Relaxed point defects in ZnSiN2 (I-42d)

Each is one defect in a periodic cell, named by the atoms that it adds and removes. Nearby atoms may have rearranged, and its site needn't be the most stable one. Unless it was free, the lattice is the bulk crystal's, which may come from another functional.

B in place of one Si atom (BN48Si23Zn24, charge -1), loosely relaxed in r2SCAN:
96
Lattice="-6.6609 -6.6609 -4.1494 6.6609 -6.6609 -4.1494 4.4406 -4.4406 8.2988" pbc="T T T"
N 1.356 -12.205 -7.256
Zn -0.014 -11.152 -6.16
N -3.326 -9.736 -5.17
N 1.109 -9.735 -5.185
N 1.036 -14.109 -5.113
Zn 2.177 -15.493 -4.173
Zn 2.17 -11.142 -4.128
Si 0 -8.879 -4.15
Si 4.44 -8.883 -4.144
Zn -2.239 -6.664 -4.128
Zn 6.66 -6.664 -4.134
N 0.789 -12.287 -3.186
N 3.585 -14.433 -3.116
N -0.862 -9.987 -3.116
N 3.576 -10.002 -3.12
N -3.613 -7.766 -3.079
N 0.866 -7.761 -3.119
N 5.302 -7.781 -3.108
N 3.614 -5.551 -3.08
N -0.853 -5.544 -3.122
Zn 2.171 -13.31 -2.134
Si -0.005 -11.155 -2.128
Si 4.44 -11.104 -2.077
Zn -2.226 -8.885 -2.079
Zn 2.224 -8.884 -2.078
Si 0.003 -6.656 -2.081
Zn -2.225 -4.445 -2.072
Zn 2.231 -4.44 -2.069
Zn 6.674 -8.83 -2.012
Si -4.495 -6.656 -2.024
Si 4.492 -6.667 -2.025
N 1.107 -10.276 -1.074
N 3.335 -16.402 -1.036
N -1.12 -11.964 -1.045
N 3.329 -11.975 -1.05
N 5.549 -10.248 -1.039
N -1.109 -7.516 -1.046
N 3.329 -7.526 -1.034
N 5.622 -5.873 -0.963
N -3.331 -5.797 -1.034
N 1.11 -5.8 -1.038
N -1.11 -3.079 -1.04
Si 2.231 -15.541 0.01
Zn 0.002 -13.321 -0.017
Zn 4.436 -13.326 0
Si 2.221 -11.11 -0.017
Si 6.661 -11.1 -0.002
Zn 0.003 -8.902 -0.032
Zn 4.493 -8.841 0.017
Si -2.223 -6.661 -0.003
Si 2.221 -6.665 -0.002
B 6.659 -6.662 0.003
Zn 4.481 -4.488 -0.021
Zn -0.001 -4.435 0.005
Si 2.214 -2.22 0.016
N 1.364 -12.213 1.036
N 5.803 -12.212 1.038
N -1.36 -9.994 1.03
N 3.079 -9.99 1.019
N 7.524 -9.992 1.03
N 1.352 -7.781 1.027
N 5.874 -7.699 0.968
N -1.358 -5.552 1.034
N 3.071 -5.551 1.035
N 1.349 -3.326 1.049
N 3.09 -14.434 1.055
Si 6.672 -8.83 2.028
Zn 4.488 -6.674 2.008
Si 2.222 -13.322 2.082
Si 6.66 -13.323 2.079
Zn 0 -11.103 2.072
Zn 4.442 -11.092 2.071
Zn 8.878 -11.094 2.068
Si -2.222 -8.881 2.069
Si 2.221 -8.885 2.064
Zn -0.001 -6.665 2.071
Si 2.219 -4.44 2.074
N 3.326 -12.451 3.119
N 7.773 -12.46 3.113
N 1.11 -9.739 3.113
N 5.561 -9.712 3.084
N -1.11 -8.025 3.109
N 3.334 -8.017 3.093
N 7.785 -8.024 3.116
N 1.11 -5.305 3.111
N 3.32 -3.575 3.115
Zn 6.681 -11.075 4.148
Si 4.446 -8.872 4.133
Zn 2.226 -6.664 4.139
Si 4.437 -4.441 4.139
Si -0.005 -8.883 4.155
N 0.86 -7.769 5.185
N 5.303 -7.771 5.184
N 3.583 -5.551 5.185
Si 4.442 -6.661 6.223
N 5.552 -5.803 7.263

B in place of one Si atom (BN48Si23Zn24, charge +1), loosely relaxed in r2SCAN:
96
Lattice="-6.6609 -6.6609 -4.1494 6.6609 -6.6609 -4.1494 4.4406 -4.4406 8.2988" pbc="T T T"
N 1.367 -12.199 -7.27
Zn 0.011 -11.133 -6.199
N 1.032 -14.116 -5.182
N -3.318 -9.75 -5.169
N 1.13 -9.753 -5.176
B 0.002 -13.321 -4.375
Zn 2.406 -10.988 -4.321
Zn 2.187 -15.475 -4.195
Si 4.454 -8.859 -4.156
Si 0.006 -8.901 -4.139
Zn -2.233 -6.667 -4.14
N 3.588 -14.437 -3.124
N -0.837 -10.055 -3.129
N 3.596 -9.976 -3.102
N -3.597 -7.774 -3.093
N 0.869 -7.768 -3.126
N 5.31 -7.772 -3.121
N -0.843 -5.547 -3.146
N 3.609 -5.55 -3.079
N 0.482 -12.702 -2.989
Zn 2.237 -13.344 -2.096
Si -0.108 -11.208 -2.056
Si 4.451 -11.12 -2.091
Zn -2.223 -8.9 -2.086
Zn 2.18 -8.897 -2.099
Zn 6.673 -8.853 -2.073
Si -4.482 -6.66 -2.071
Si 0.004 -6.655 -2.091
Si 4.489 -6.667 -2.06
Zn -2.191 -4.441 -2.115
Zn 2.225 -4.435 -2.071
N 3.333 -11.98 -1.062
N 1.095 -10.347 -1.111
N -1.11 -7.524 -1.064
N 1.111 -5.804 -1.051
N 3.343 -16.395 -1.027
N -1.18 -11.984 -0.972
N 5.539 -10.224 -1.032
N 3.341 -7.519 -1.028
N 5.63 -5.865 -1.023
N -3.337 -5.811 -1.034
N -1.119 -3.082 -1.04
Zn 4.257 -9.003 -0.167
Si 2.266 -15.541 0.047
Zn 4.451 -13.326 0.008
Si 2.2 -11.156 -0.018
Si 6.659 -11.072 0.013
Zn -0.01 -8.915 -0.038
Si -2.209 -6.675 -0.006
Si 2.207 -6.657 -0.001
Zn 4.467 -4.503 -0.036
Zn 0.006 -4.436 -0.011
Si 2.22 -2.226 0.004
N 5.801 -12.188 1.048
N -1.361 -9.99 1.04
N 3.047 -10.019 1.021
N 7.503 -9.917 1.021
N 1.344 -7.791 1.007
N -1.352 -5.553 1.022
N 3.061 -5.547 1.032
N 1.348 -3.328 1.038
N 3.12 -14.433 1.077
N 1.367 -12.23 1.056
N 6.179 -7.286 1.164
Si 2.236 -13.332 2.099
Si 6.668 -13.3 2.065
Zn -0.003 -11.103 2.08
Zn 4.443 -11.084 2.087
Zn 8.868 -11.065 2.085
Si -2.214 -8.876 2.077
Si 2.203 -8.886 2.061
Si 6.767 -8.774 2.1
Zn 0.006 -6.662 2.073
Zn 4.421 -6.642 2.052
Si 2.21 -4.43 2.077
N 5.567 -9.643 3.041
N 3.345 -12.464 3.132
N 7.766 -12.444 3.116
N 1.112 -9.739 3.112
N -1.104 -8.011 3.109
N 3.327 -8.009 3.072
N 1.095 -5.282 3.12
N 3.312 -3.566 3.119
N 7.837 -7.997 3.188
Zn -2.204 -11.101 4.144
Zn 6.672 -11.055 4.14
Si 0.002 -8.875 4.146
Si 4.443 -8.849 4.124
Zn 2.216 -6.65 4.142
Zn 6.656 -6.661 4.199
Si 4.397 -4.428 4.181
N 0.862 -7.763 5.188
N 5.287 -7.765 5.191
N 3.546 -5.54 5.214
Si 4.43 -6.653 6.229
N 5.554 -5.807 7.259

B in place of one Si atom (BN48Si23Zn24, charge +3), loosely relaxed in r2SCAN:
96
Lattice="-6.6609 -6.6609 -4.1494 6.6609 -6.6609 -4.1494 4.4406 -4.4406 8.2988" pbc="T T T"
Zn 0.012 -13.329 -8.274
N 1.362 -12.227 -7.218
Zn 0.037 -11.115 -6.185
N 1.132 -9.759 -5.168
N -3.368 -9.734 -5.179
N 1.215 -14.105 -5.051
Zn 2.306 -11.082 -4.161
Si -0.003 -8.904 -4.158
B 0.572 -13.235 -4.075
Si 4.455 -8.898 -4.144
Zn 2.172 -6.759 -4.128
Zn -2.214 -6.669 -4.148
Zn -2.341 -10.967 -4.033
N 0.975 -12.271 -3.114
N -0.841 -10.06 -3.141
N 3.602 -9.987 -3.084
N -3.573 -7.776 -3.09
N 0.83 -7.792 -3.107
N 5.282 -7.765 -3.086
N -0.862 -5.552 -3.124
N 3.51 -5.548 -3.148
Si 4.244 -6.738 -2.168
Si 0.021 -11.168 -2.104
Si 4.46 -11.107 -2.057
Zn -2.201 -8.885 -2.06
Zn 2.154 -8.949 -2.096
Si -0.019 -6.66 -2.074
Si -4.37 -6.636 -2.056
Zn -2.195 -4.433 -2.072
Zn 2.181 -4.429 -2.055
Zn 2.335 -13.344 -2.034
Zn 6.671 -8.804 -1.988
N -1.107 -12.021 -1.079
N 3.217 -7.545 -1.061
N 5.421 -5.923 -1.07
N 3.338 -16.418 -1.026
N 3.365 -11.97 -1.003
N 1.095 -10.301 -1.049
N 5.552 -10.205 -1.002
N -1.101 -7.539 -1.034
N -3.272 -5.789 -1.022
N 1.074 -5.783 -1.037
N -1.1 -3.075 -1.031
N 5.803 -6.806 -0.213
Zn 4.31 -8.913 -0.135
Si 2.268 -15.563 0.043
Zn 4.461 -13.346 0.031
Si -2.202 -11.112 -0.002
Si 2.216 -11.13 0.002
Si 6.638 -11.112 0.012
Zn -4.351 -8.9 0.028
Zn 0.006 -8.906 -0.01
Si -2.18 -6.663 0.02
Si 2.145 -6.661 -0.001
Zn -0.008 -4.421 0.027
Si 2.193 -2.196 0.021
N 1.366 -12.238 1.039
N -1.342 -10.017 1.034
N 3.068 -9.994 1.032
N 7.521 -9.96 1.023
N 3.029 -5.532 1.015
N 3.093 -14.473 1.095
N 5.808 -12.208 1.067
N -3.037 -7.786 1.055
N 1.337 -7.776 1.052
N -1.338 -5.551 1.066
N 1.331 -3.284 1.082
Si 2.211 -13.336 2.093
Si 6.672 -13.335 2.081
Zn 8.957 -11.161 2.103
Zn 0.013 -11.114 2.086
Zn 4.395 -11.137 2.051
Si -2.187 -8.905 2.086
Si 2.196 -8.894 2.07
Zn -0.008 -6.677 2.104
Si 2.176 -4.415 2.093
Zn 4.239 -6.542 2.205
Si 6.88 -9.17 2.343
N 3.321 -12.484 3.123
N 7.781 -12.463 3.119
N 1.114 -9.755 3.127
N 5.514 -9.748 3.096
N -1.106 -8.043 3.14
N 3.341 -8.029 3.082
N 7.807 -8.018 3.139
N 1.097 -5.291 3.135
N 3.346 -3.601 3.104
Si 0.007 -8.896 4.168
Si 4.423 -8.869 4.167
Zn 2.188 -6.666 4.169
Zn 6.657 -6.664 4.18
N 0.869 -7.782 5.197
N 5.299 -7.77 5.18
N 3.592 -5.571 5.165
Si 4.447 -6.662 6.231
N 5.541 -5.788 7.27

B in place of one Si atom (BN48Si23Zn24, atomic moments summing to 0.8 μB), loosely relaxed in r2SCAN:
96
Lattice="-6.6609 -6.6609 -4.1494 6.6609 -6.6609 -4.1494 4.4406 -4.4406 8.2988" pbc="T T T"
N 1.349 -12.202 -7.26
Zn -0.014 -11.137 -6.179
N -3.324 -9.737 -5.172
N 1.106 -9.747 -5.179
N 1.028 -14.101 -5.128
Zn 2.188 -15.501 -4.178
Zn 2.187 -11.142 -4.136
Si -0.003 -8.876 -4.148
Si 4.44 -8.884 -4.148
Zn -2.239 -6.66 -4.133
N 0.778 -12.303 -3.182
N 3.581 -14.433 -3.122
N -0.866 -9.993 -3.124
N 3.574 -10 -3.119
N -3.613 -7.764 -3.082
N 0.868 -7.762 -3.118
N 5.309 -7.782 -3.112
N -0.855 -5.545 -3.123
N 3.613 -5.549 -3.087
Zn 2.188 -13.309 -2.129
Si -0.019 -11.149 -2.118
Si 4.44 -11.101 -2.077
Zn -2.226 -8.881 -2.08
Zn 2.223 -8.883 -2.079
Si 0.002 -6.653 -2.081
Zn -2.223 -4.443 -2.075
Zn 2.229 -4.439 -2.072
Zn 6.677 -8.842 -2.03
Si 4.488 -6.67 -2.044
Si -4.49 -6.649 -2.039
N 3.331 -11.971 -1.051
N 1.109 -10.279 -1.079
N 3.334 -16.4 -1.043
N -1.125 -11.974 -1.048
N 5.552 -10.235 -1.032
N -1.11 -7.515 -1.048
N 3.338 -7.518 -1.031
N 5.63 -5.88 -0.977
N -3.338 -5.8 -1.029
N 1.112 -5.798 -1.042
N -1.112 -3.08 -1.042
Si 2.234 -15.538 0.006
Zn 0.001 -13.32 -0.004
Zn 4.439 -13.323 -0.003
Si 2.222 -11.11 -0.016
Si 6.664 -11.102 0.001
Zn 0.004 -8.899 -0.032
Zn 4.473 -8.84 0.01
Si -2.217 -6.66 -0.001
Si 2.216 -6.659 -0.002
B 6.662 -6.661 -0.037
Zn 4.472 -4.478 -0.026
Zn -0.001 -4.435 0.001
Si 2.214 -2.217 0.011
N 1.365 -12.211 1.035
N 5.803 -12.21 1.044
N -1.358 -9.993 1.024
N 3.081 -9.985 1.015
N 7.527 -9.983 1.024
N 1.353 -7.778 1.023
N 5.885 -7.68 0.969
N -1.356 -5.549 1.035
N 3.077 -5.547 1.028
N 1.349 -3.325 1.046
N 3.091 -14.433 1.053
Si 6.685 -8.834 2.038
Zn 4.472 -6.673 2.016
Si 2.222 -13.319 2.081
Si 6.664 -13.324 2.08
Zn -0.001 -11.101 2.07
Zn 4.44 -11.091 2.071
Zn 8.88 -11.096 2.067
Si -2.219 -8.881 2.065
Si 2.218 -8.883 2.064
Zn 0 -6.665 2.07
Si 2.218 -4.439 2.072
N 3.329 -12.451 3.117
N 7.772 -12.459 3.114
N 1.11 -9.739 3.11
N 5.561 -9.706 3.079
N -1.111 -8.023 3.107
N 3.335 -8.016 3.09
N 7.789 -8.011 3.113
N 1.109 -5.301 3.109
N 3.322 -3.575 3.112
Zn 6.678 -11.076 4.143
Si -0.004 -8.88 4.15
Si 4.444 -8.87 4.134
Zn 2.225 -6.664 4.139
Si 4.435 -4.442 4.14
N 0.86 -7.771 5.186
N 5.303 -7.771 5.183
N 3.581 -5.552 5.183
Si 4.442 -6.661 6.221
N 5.552 -5.802 7.258
Zn 4.441 -4.442 8.297

B in place of one Si atom (BN48Si23Zn24, charge +2, atomic moments summing to 0.7 μB), loosely relaxed in r2SCAN:
96
Lattice="-6.6609 -6.6609 -4.1494 6.6609 -6.6609 -4.1494 4.4406 -4.4406 8.2988" pbc="T T T"
Zn 0.014 -13.33 -8.261
N 1.365 -12.219 -7.218
Zn 0.025 -11.167 -6.129
N 1.133 -9.756 -5.169
N -3.366 -9.727 -5.177
N 1.163 -14.092 -5.076
Zn 2.294 -11.092 -4.153
Si -0.003 -8.902 -4.158
B 0.466 -13.274 -4.075
Si 4.458 -8.89 -4.133
Zn -2.225 -6.669 -4.142
Zn 2.205 -6.75 -4.097
N 0.959 -12.273 -3.147
N -0.844 -10.048 -3.14
N 3.602 -9.988 -3.086
N -3.58 -7.774 -3.084
N 0.832 -7.782 -3.113
N 5.285 -7.763 -3.077
N -0.865 -5.54 -3.136
N 3.547 -5.548 -3.118
Zn 2.317 -13.332 -2.064
Si 0.02 -11.172 -2.12
Si 4.461 -11.101 -2.055
Zn -2.201 -8.894 -2.073
Zn 2.16 -8.941 -2.095
Si -0.022 -6.652 -2.084
Si 4.305 -6.719 -2.103
Zn -2.199 -4.427 -2.072
Zn 2.191 -4.428 -2.055
Zn 6.68 -8.79 -1.981
Si -4.391 -6.641 -2.038
N -1.11 -12.027 -1.096
N 1.1 -10.305 -1.059
N 3.206 -7.551 -1.069
N 3.342 -16.419 -1.027
N 3.366 -11.976 -1.009
N 5.549 -10.2 -0.994
N -1.103 -7.532 -1.043
N -3.272 -5.785 -1.026
N 1.068 -5.779 -1.046
N -1.1 -3.07 -1.029
N 5.36 -5.914 -0.931
Zn 4.34 -8.871 -0.105
Zn 4.461 -13.352 0.034
Si 2.22 -11.129 -0.005
Si 6.641 -11.111 0.009
Zn -4.371 -8.874 -0.004
Zn 0.001 -8.912 -0.025
Si -2.182 -6.659 0.014
Si 2.141 -6.658 -0.007
Zn -0.005 -4.417 0.027
Si 2.196 -2.2 0.026
Si 2.28 -15.565 0.054
N 5.656 -6.836 0.091
Zn 4.348 -4.365 0.05
N 1.371 -12.239 1.035
N -1.347 -10.025 1.021
N 3.074 -9.992 1.024
N 7.524 -9.96 1.023
N -3.04 -7.785 1.047
N 1.327 -7.783 1.04
N 3.007 -5.534 1.013
N 3.108 -14.48 1.112
N 5.809 -12.207 1.066
N -1.338 -5.549 1.066
N 1.329 -3.287 1.081
Zn 4.382 -6.607 1.988
Si 2.213 -13.336 2.097
Si 6.675 -13.335 2.08
Zn 8.96 -11.162 2.098
Zn 0.012 -11.112 2.081
Zn 4.398 -11.133 2.053
Si -2.189 -8.909 2.075
Si 2.206 -8.886 2.062
Zn -0.005 -6.676 2.101
Si 2.184 -4.425 2.084
Si 6.89 -9.171 2.346
N 3.372 -8.01 3.044
N 3.322 -12.476 3.123
N 7.783 -12.461 3.122
N 5.527 -9.751 3.103
N 1.119 -9.746 3.123
N -1.107 -8.046 3.132
N 7.817 -8.021 3.146
N 1.095 -5.29 3.133
N 3.339 -3.598 3.103
Zn 2.221 -6.668 4.132
Si 4.455 -4.468 4.124
Si 0.007 -8.893 4.168
Si 4.426 -8.855 4.154
Zn 6.653 -6.656 4.168
N 0.875 -7.772 5.186
N 5.302 -7.767 5.18
N 3.592 -5.572 5.163
Si 4.448 -6.659 6.231
N 5.543 -5.786 7.271
